Relaxed surfaces of PtRhCo6 (Fm-3m)

Miller indices refer to the conventional cell with roughly a = 7.3 Å. A slab's termination, or an adsorbate's site, needn't be the most stable one. Unless it was free, the lattice is the bulk crystal's, which may come from another functional.

A (111) slab (18 Co, 3 Pt and 3 Rh atoms, net moment 39.1 μB), relaxed in r2SCAN with the first 8 atoms held:
24
Lattice="5.1477 0 0 -2.5739 4.4581 0 0 0 24.8477" pbc="T T F"
Co 1.287 0.743 11.373
Co 3.861 0.743 11.373
Pt 0 2.972 11.373
Co 2.574 2.972 11.373
Rh 0 0 13.475
Co 2.574 0 13.475
Co -1.287 2.229 13.475
Co 1.287 2.229 13.475
Pt 0 0 7.139
Co -1.268 2.24 7.279
Co 1.268 2.24 7.279
Co 0 4.436 7.279
Co 0 1.492 9.236
Co -1.282 3.712 9.236
Co 1.282 3.712 9.236
Rh 2.574 1.486 9.276
Co 0 1.486 15.623
Pt 2.574 1.486 15.563
Co -1.287 3.715 15.623
Co 1.287 3.715 15.623
Co 1.263 0.729 17.586
Co 3.884 0.729 17.586
Co 2.574 2.999 17.586
Rh 0 2.972 17.699

A (331) slab (42 Co, 7 Pt and 7 Rh atoms, net moment 93.1 μB), relaxed in r2SCAN with the first 24 atoms held:
56
Lattice="5.1477 0 0 2.5739 11.2192 0 0 0 25.1959" pbc="T T F"
Co 1.287 2.067 10.51
Co 3.861 2.067 10.51
Rh 2.574 7.676 10.51
Co 5.148 7.676 10.51
Pt 2.574 4.133 11.345
Co 5.148 4.133 11.345
Co 3.861 9.743 11.345
Co 6.435 9.743 11.345
Rh 2.574 0.59 12.18
Co 5.148 0.59 12.18
Co 3.861 6.2 12.18
Co 6.435 6.2 12.18
Co 1.287 2.657 13.015
Co 3.861 2.657 13.015
Co 2.574 8.267 13.015
Pt 5.148 8.267 13.015
Co 2.574 4.724 13.851
Rh 5.148 4.724 13.851
Co 3.861 10.333 13.851
Co 6.435 10.333 13.851
Co 2.574 1.181 14.686
Pt 5.148 1.181 14.686
Co 3.861 6.791 14.686
Co 6.435 6.791 14.686
Rh 5.148 10.613 7.229
Co 2.574 10.708 7.334
Co 1.392 5.055 7.389
Co 3.755 5.055 7.389
Pt 5.148 7.12 7.959
Co 1.352 1.46 8.095
Co 3.795 1.46 8.095
Co 2.574 7.046 8.107
Co 2.574 3.518 8.808
Rh 5.148 3.494 8.76
Co 3.872 9.16 8.82
Co 6.423 9.16 8.82
Co 3.889 5.625 9.675
Co 6.407 5.625 9.675
Pt 2.574 11.217 9.723
Co 5.148 11.216 9.655
Co 1.329 3.238 15.521
Co 3.819 3.238 15.521
Rh 2.574 8.861 15.479
Co 5.148 8.861 15.532
Co 5.148 5.318 16.387
Co 3.863 10.915 16.366
Co 6.433 10.915 16.366
Pt 2.574 5.355 16.454
Co 5.148 1.809 17.103
Co 3.926 7.41 17.076
Co 6.37 7.41 17.076
Rh 2.574 1.712 17.213
Co 1.175 3.749 17.821
Co 3.973 3.749 17.821
Co 2.574 9.376 17.837
Pt 5.148 9.457 17.982

A (110) slab (24 Co, 4 Pt and 4 Rh atoms, net moment 53.1 μB), relaxed in r2SCAN:
32
Lattice="5.1477 0 0 0 7.28 0 0 0 24.6354" pbc="T T F"
Co 1.258 1.798 7.409
Co 3.89 1.798 7.409
Pt 2.574 3.73 8.412
Rh 2.574 7.17 8.414
Co 0 0.073 8.541
Co 0 3.572 8.559
Co 1.323 1.819 9.703
Co 3.825 1.819 9.703
Co 1.26 5.464 9.748
Co 3.888 5.464 9.748
Co 2.574 3.672 10.991
Co 2.574 7.274 10.977
Pt 0 0.017 11.062
Rh 0 3.639 11.053
Co 1.283 1.826 12.337
Co 3.864 1.826 12.337
Co 1.29 5.466 12.298
Co 3.857 5.466 12.298
Co 0 0.032 13.644
Pt 2.574 3.657 13.574
Rh 2.574 7.279 13.582
Co 0 3.634 13.658
Co 1.314 1.824 14.888
Co 3.833 1.824 14.888
Co 1.251 5.459 14.932
Co 3.897 5.459 14.932
Co 2.574 3.713 16.094
Co 2.574 7.212 16.076
Pt 0 0.09 16.223
Rh 0 3.53 16.222
Co 1.316 5.438 17.226
Co 3.832 5.438 17.226

A (211) slab (42 Co, 7 Pt and 7 Rh atoms, net moment 93.3 μB), relaxed in r2SCAN with the first 20 atoms held:
56
Lattice="5.1477 0 0 0 12.6093 0 0 0 24.7421" pbc="T T F"
Co 0 4.203 10.885
Pt 2.574 4.203 10.885
Co 0 10.508 10.885
Rh 2.574 10.508 10.885
Co 1.287 2.102 11.628
Co 3.861 2.102 11.628
Co 1.287 8.406 11.628
Co 3.861 8.406 11.628
Pt 0 0 12.371
Co 2.574 0 12.371
Rh 0 6.305 12.371
Co 2.574 6.305 12.371
Co 1.287 4.203 13.114
Co 3.861 4.203 13.114
Co 1.287 10.508 13.114
Co 3.861 10.508 13.114
Co 0 2.102 13.857
Rh 2.574 2.102 13.857
Co 0 8.406 13.857
Pt 2.574 8.406 13.857
Co 1.275 2.082 7.345
Co 3.873 2.082 7.345
Pt 2.574 12.576 7.892
Rh 2.574 6.329 8.027
Co 0 12.601 8.054
Co 0 6.052 8.167
Co 1.31 4.166 8.626
Co 3.838 4.166 8.626
Co 1.26 10.546 8.763
Co 3.888 10.546 8.763
Pt 0 8.393 9.295
Rh 0 2.115 9.438
Co 2.574 2.066 9.404
Co 2.574 8.404 9.415
Co 1.285 12.583 10.123
Co 3.863 12.583 10.123
Co 1.301 6.333 10.175
Co 3.847 6.333 10.175
Co 1.287 6.328 14.619
Co 3.861 6.328 14.619
Co 1.305 12.589 14.58
Co 3.843 12.589 14.58
Pt 0 4.189 15.306
Co 2.574 4.248 15.338
Rh 0 10.512 15.384
Co 2.574 10.527 15.365
Co 1.25 8.38 15.995
Co 3.898 8.38 15.995
Co 1.304 2.135 16.111
Co 3.843 2.135 16.111
Co 0 0.171 16.597
Co 0 6.337 16.686
Pt 2.574 0.038 16.764
Rh 2.574 6.347 16.829
Co 1.29 4.281 17.424
Co 3.858 4.281 17.424
